Relaxed point defects in CaPrAlO4 (I4mm)

Each is one defect in a periodic cell, named by the atoms that it adds and removes. Nearby atoms may have rearranged, and its site needn't be the most stable one. Unless it was free, the lattice is the bulk crystal's, which may come from another functional.

Al in place of one O atom (Al10Ca9O35Pr9, charge +2, atomic moments summing to 0.5 μB), loosely relaxed in r2SCAN:
63
Lattice="-5.5242 -5.5242 -6.1397 -5.5242 5.5242 -6.1397 5.5242 -5.5242 -6.1397" pbc="T T T"
O -7.416 -3.585 -14.674
O -3.703 -3.656 -14.613
O -1.837 -9.198 -12.558
O -1.878 -5.515 -12.579
O -1.839 -1.855 -12.554
O -9.259 -1.713 -12.536
O -5.528 -1.745 -12.54
Ca -7.439 -3.041 -12.383
Ca -0.034 -7.447 -12.267
Ca -3.68 -3.614 -12.26
Ca -0.04 -3.603 -12.264
Ca -7.34 0.009 -12.243
Al -1.844 -9.197 -10.658
Al -1.826 -5.525 -10.73
Al -1.844 -1.851 -10.658
O -1.831 -7.347 -10.554
O -3.692 -5.526 -10.561
O 0.054 -5.525 -10.649
Al -5.496 -1.82 -10.597
O -0.009 -9.191 -10.504
O -5.503 -3.681 -10.47
O -1.831 -3.701 -10.542
O -0.01 -1.86 -10.5
O -7.359 -1.783 -10.468
O -3.672 -1.839 -10.535
O -1.827 -0.001 -10.49
O -9.23 -0.002 -10.431
O -5.493 -0.001 -10.449
Al -5.453 -5.529 -10.286
Pr -0.011 -0.002 -8.861
Pr -3.643 -7.381 -8.801
Pr 0.015 -7.334 -8.826
Pr -3.641 -3.665 -8.797
Pr 0.019 -3.715 -8.821
Pr -7.384 -3.637 -8.772
Pr -7.354 -0.005 -8.751
Pr -3.653 -0.004 -8.816
O 1.89 -5.523 -8.56
O -5.52 -5.519 -8.462
O -1.802 -5.527 -8.489
O -1.881 -1.931 -8.52
O 1.822 -1.878 -8.48
O -5.481 -1.836 -8.453
O -5.476 1.823 -8.448
O -3.722 -3.804 -6.392
O -0.016 -3.772 -6.397
O -3.234 -0.036 -6.419
Ca -1.922 -2.445 -6.218
Al -1.396 0.018 -6.235
Ca -5.5 -5.523 -6.139
Ca 1.829 -5.524 -6.148
Ca 1.839 -1.917 -6.123
Al 0.027 -3.707 -4.454
Al -3.631 -0.002 -4.518
Al -3.708 -3.712 -4.44
O 1.851 -3.688 -4.403
O -3.64 -1.859 -4.416
O -1.742 -0.005 -4.404
O -3.636 1.853 -4.44
Al -3.708 3.707 -4.446
O -1.835 -3.741 -4.32
O 0.02 -1.85 -4.314
Pr -1.854 -1.888 -2.627

Al in place of one O atom (Al10Ca9O35Pr9, charge +4, atomic moments summing to 0.3 μB), loosely relaxed in r2SCAN:
63
Lattice="-5.5242 -5.5242 -6.1397 -5.5242 5.5242 -6.1397 5.5242 -5.5242 -6.1397" pbc="T T T"
Pr -5.448 -5.523 -15.014
O -3.691 -3.683 -14.601
O -1.81 -9.108 -12.606
O -1.809 -1.941 -12.606
O -1.793 -5.524 -12.475
O -9.203 -1.772 -12.527
O -5.481 -1.76 -12.53
Ca -3.609 -7.386 -12.256
Ca -3.608 -3.663 -12.256
Ca -7.345 -0.001 -12.251
Ca -7.308 -3.131 -12.12
Al -1.809 -9.212 -10.819
Al -1.808 -1.837 -10.819
O -3.699 -5.524 -10.558
Al -1.818 -5.524 -10.579
O -5.539 -3.684 -10.563
Al -9.225 -1.815 -10.601
Al -5.468 -1.817 -10.587
O -1.815 0 -10.586
O -0.02 -9.181 -10.455
Al -5.512 -5.524 -10.514
O 0.037 -5.524 -10.467
O -3.615 -1.863 -10.487
O -0.02 -1.867 -10.455
O -9.234 -0.001 -10.499
O -5.476 0 -10.52
O -1.824 -7.41 -10.373
O -1.824 -3.639 -10.373
O -7.349 -1.736 -10.418
Pr -3.772 -0.002 -8.935
Pr -3.689 -7.355 -8.778
Pr 0.077 -7.341 -8.79
Pr -3.69 -3.692 -8.779
Pr 0.081 -3.708 -8.789
Pr -7.364 -3.612 -8.763
Pr -7.365 -0.001 -8.725
O 2.018 -5.527 -8.606
O -1.858 -5.523 -8.48
O -5.477 -1.862 -8.519
O 1.832 -1.84 -8.461
O -5.476 1.86 -8.518
O -1.84 -1.39 -7.953
O -1.841 1.388 -7.952
Al -2.046 -0.002 -6.823
O -3.802 -0.002 -6.473
O -3.68 -3.754 -6.388
O 0.044 -3.764 -6.391
Ca -5.441 -5.525 -6.178
Ca 1.803 -5.524 -6.199
Ca -5.484 -1.807 -6.155
Ca -5.484 1.805 -6.155
Ca -1.784 -2.394 -5.98
O -1.752 0 -5.041
Al -3.701 -3.711 -4.462
Al -3.665 -0.001 -4.529
Al 0.056 -3.708 -4.448
O -3.602 -1.849 -4.397
O -0.014 -1.84 -4.424
O -3.602 1.848 -4.398
O -1.826 -3.789 -4.279
O 1.909 -3.662 -4.346
Pr -1.834 -1.913 -2.624
O -0.115 0 -2.464

Al in place of one O atom (Al10Ca9O35Pr9, charge -2, atomic moments summing to 0.5 μB), loosely relaxed in r2SCAN:
63
Lattice="-5.5242 -5.5242 -6.1397 -5.5242 5.5242 -6.1397 5.5242 -5.5242 -6.1397" pbc="T T T"
Ca -5.519 -5.523 -18.059
Pr -5.519 -5.523 -14.907
O -3.745 -7.281 -14.621
O -3.746 -3.766 -14.621
O -5.52 -5.521 -12.61
O -1.795 -5.524 -12.563
O -5.522 -1.8 -12.567
O -2.025 -9.011 -12.513
O -9.012 -2.033 -12.513
O -2.027 -2.033 -12.513
Ca -3.688 -7.349 -12.26
Ca -7.35 -3.697 -12.26
Ca -3.688 -3.697 -12.261
Al -5.52 -5.523 -10.764
Al -1.868 -9.178 -10.671
Al -1.829 -5.523 -10.671
Al -9.171 -1.867 -10.67
Al -1.868 -1.867 -10.671
Al -5.52 -1.838 -10.666
O 0.004 -9.188 -10.57
O -3.655 -5.522 -10.616
O -5.52 -3.665 -10.626
O 0.004 -1.858 -10.572
O -9.177 0.001 -10.589
O -5.52 0.001 -10.551
O -1.862 0.001 -10.589
O -1.811 -7.354 -10.473
O 0.004 -5.522 -10.538
O -1.812 -3.691 -10.473
O -7.351 -1.821 -10.469
O -3.689 -1.821 -10.47
Pr 0.003 -7.346 -8.788
Pr 0.004 -3.7 -8.788
Pr -7.349 0.004 -8.782
Pr -3.692 0.003 -8.783
Pr -3.588 -7.445 -8.731
Pr -3.593 -3.604 -8.733
O -1.76 -5.523 -8.475
O 1.768 -5.523 -8.475
O -5.522 -1.77 -8.475
O -1.77 -1.755 -8.481
O -5.52 1.772 -8.475
O -1.77 1.755 -8.481
Al -5.523 -5.521 -8.201
O 0.005 -3.723 -6.429
O -3.491 -3.488 -6.373
O -3.722 0.002 -6.424
Ca -1.837 -5.524 -6.155
Ca 1.846 -5.523 -6.156
Ca -5.52 -1.852 -6.165
Ca -5.52 1.855 -6.165
Ca -1.828 -1.826 -6.121
Al -3.647 -3.654 -4.531
Al 0.004 -3.683 -4.528
O 0.004 -1.857 -4.49
Al -3.686 0.001 -4.532
O -1.86 0.001 -4.478
O -1.826 -3.7 -4.332
O 1.835 -3.701 -4.332
O -3.705 -1.83 -4.334
O -3.703 1.833 -4.333
Pr -1.926 -1.918 -2.592
Pr -1.923 1.918 -2.592

Al in place of one O atom (Al10Ca9O35Pr9, charge -4, atomic moments summing to 0.5 μB), loosely relaxed in r2SCAN:
63
Lattice="-5.5242 -5.5242 -6.1397 -5.5242 5.5242 -6.1397 5.5242 -5.5242 -6.1397" pbc="T T T"
Ca -5.519 -5.523 -18.029
Pr -5.521 -5.523 -14.892
O -3.75 -7.271 -14.631
O -3.749 -3.776 -14.632
O -5.52 -5.52 -12.618
O -1.738 -5.523 -12.591
O -5.521 -1.751 -12.569
O -2.047 -9 -12.485
O -8.99 -2.044 -12.484
O -2.049 -2.044 -12.484
Ca -3.704 -7.341 -12.262
Ca -7.334 -3.704 -12.262
Ca -3.705 -3.705 -12.262
Al -5.52 -5.523 -10.692
O -3.627 -5.523 -10.725
Al -1.823 -5.523 -10.708
O -5.519 -3.642 -10.726
Al -5.52 -1.841 -10.66
Al -1.875 -9.166 -10.64
O 0.004 -9.185 -10.567
O 0.004 -5.522 -10.55
Al -9.164 -1.88 -10.639
Al -1.876 -1.88 -10.64
O 0.004 -1.861 -10.568
O -9.173 0.001 -10.579
O -1.866 0.002 -10.58
O -1.806 -7.345 -10.486
O -1.807 -3.701 -10.486
O -7.346 -1.82 -10.461
O -3.694 -1.82 -10.462
O -5.52 0.001 -10.545
Pr 0.004 -7.319 -8.763
Pr 0.005 -3.726 -8.764
Pr -7.338 0.001 -8.787
Pr -3.7 0.003 -8.787
Pr -3.611 -7.379 -8.683
Pr -3.614 -3.67 -8.686
O -1.754 -5.523 -8.46
O 1.763 -5.523 -8.46
O -5.519 -1.755 -8.479
O -1.767 -1.747 -8.492
O -1.767 1.748 -8.492
O -5.52 1.758 -8.479
Al -5.521 -5.525 -8.193
O -3.779 0.002 -6.452
O 0.005 -3.773 -6.431
O -3.469 -3.479 -6.345
Ca -1.85 -5.524 -6.152
Ca 1.859 -5.523 -6.152
Ca -5.52 -1.873 -6.172
Ca -5.52 1.875 -6.172
Ca -1.811 -1.818 -6.123
O 0.004 -1.879 -4.592
Al -3.693 0.001 -4.57
O -1.889 0.001 -4.587
Al 0.004 -3.68 -4.523
Al -3.64 -3.642 -4.501
O -1.822 -3.701 -4.324
O 1.83 -3.701 -4.324
O -3.71 -1.821 -4.348
O -3.709 1.823 -4.346
Pr -1.905 -1.854 -2.546
Pr -1.902 1.856 -2.545

Al in place of one Ca atom (Al10Ca8O36Pr9, charge +1), loosely relaxed in r2SCAN:
63
Lattice="-5.5242 -5.5242 -6.1397 -5.5242 5.5242 -6.1397 5.5242 -5.5242 -6.1397" pbc="T T T"
Pr -5.423 -5.52 -15.003
O -3.657 -7.387 -14.551
O -3.651 -3.66 -14.55
O -5.48 -5.524 -12.608
O -9.036 -1.994 -12.588
O -1.9 -5.523 -12.535
O -5.516 -1.864 -12.538
O -1.798 -1.616 -12.535
Ca -3.678 -7.361 -12.259
Ca -7.352 -3.665 -12.326
Ca -3.678 -3.687 -12.258
Ca -3.879 0 -12.27
Al -5.519 -5.524 -10.813
Al -9.189 -1.834 -10.766
O -1.665 0 -10.657
Al -1.815 -9.192 -10.58
O -1.856 -7.371 -10.552
Al -1.847 -5.524 -10.649
O -1.856 -3.677 -10.551
Al -1.816 -1.857 -10.578
Al -5.524 -1.849 -10.638
O 0.043 -9.153 -10.538
O 0.01 -5.524 -10.539
O -5.508 -3.714 -10.462
O -7.351 -1.855 -10.49
O 0.043 -1.893 -10.539
O -3.667 -1.802 -10.512
O -9.156 0.001 -10.545
O -5.538 0 -10.504
O -3.725 -5.524 -10.419
Pr 0.03 -7.364 -8.798
Pr -7.382 -3.664 -8.816
Pr 0.029 -3.686 -8.799
Pr -7.38 -0.001 -8.78
Pr -3.689 -0.001 -8.775
Pr -3.685 -3.675 -8.739
O -1.812 -1.79 -8.563
O -1.815 1.791 -8.564
O -1.825 -5.526 -8.497
O 1.824 -5.525 -8.46
O -5.516 -1.842 -8.458
O -5.516 1.839 -8.457
O 3.728 -3.906 -6.397
O 0.008 -3.659 -6.398
O -3.513 -3.528 -6.447
O -3.642 0.001 -6.416
Al 4.592 -5.523 -6.29
Ca -1.828 -1.859 -6.186
Ca -1.861 -5.524 -6.148
Ca -5.472 -1.831 -6.125
Ca -5.473 1.83 -6.123
Al -3.665 -3.688 -4.625
Al 0.001 -3.675 -4.498
Al -3.657 0.001 -4.531
O 1.858 -3.721 -4.373
O -3.653 -1.827 -4.363
O -3.654 1.829 -4.363
O -1.827 -3.668 -4.35
O 0.015 -1.81 -4.323
O -1.792 0.001 -4.333
Pr -1.856 -1.858 -2.675
Pr 1.835 -1.847 -2.599
O -0.116 0 -1.734
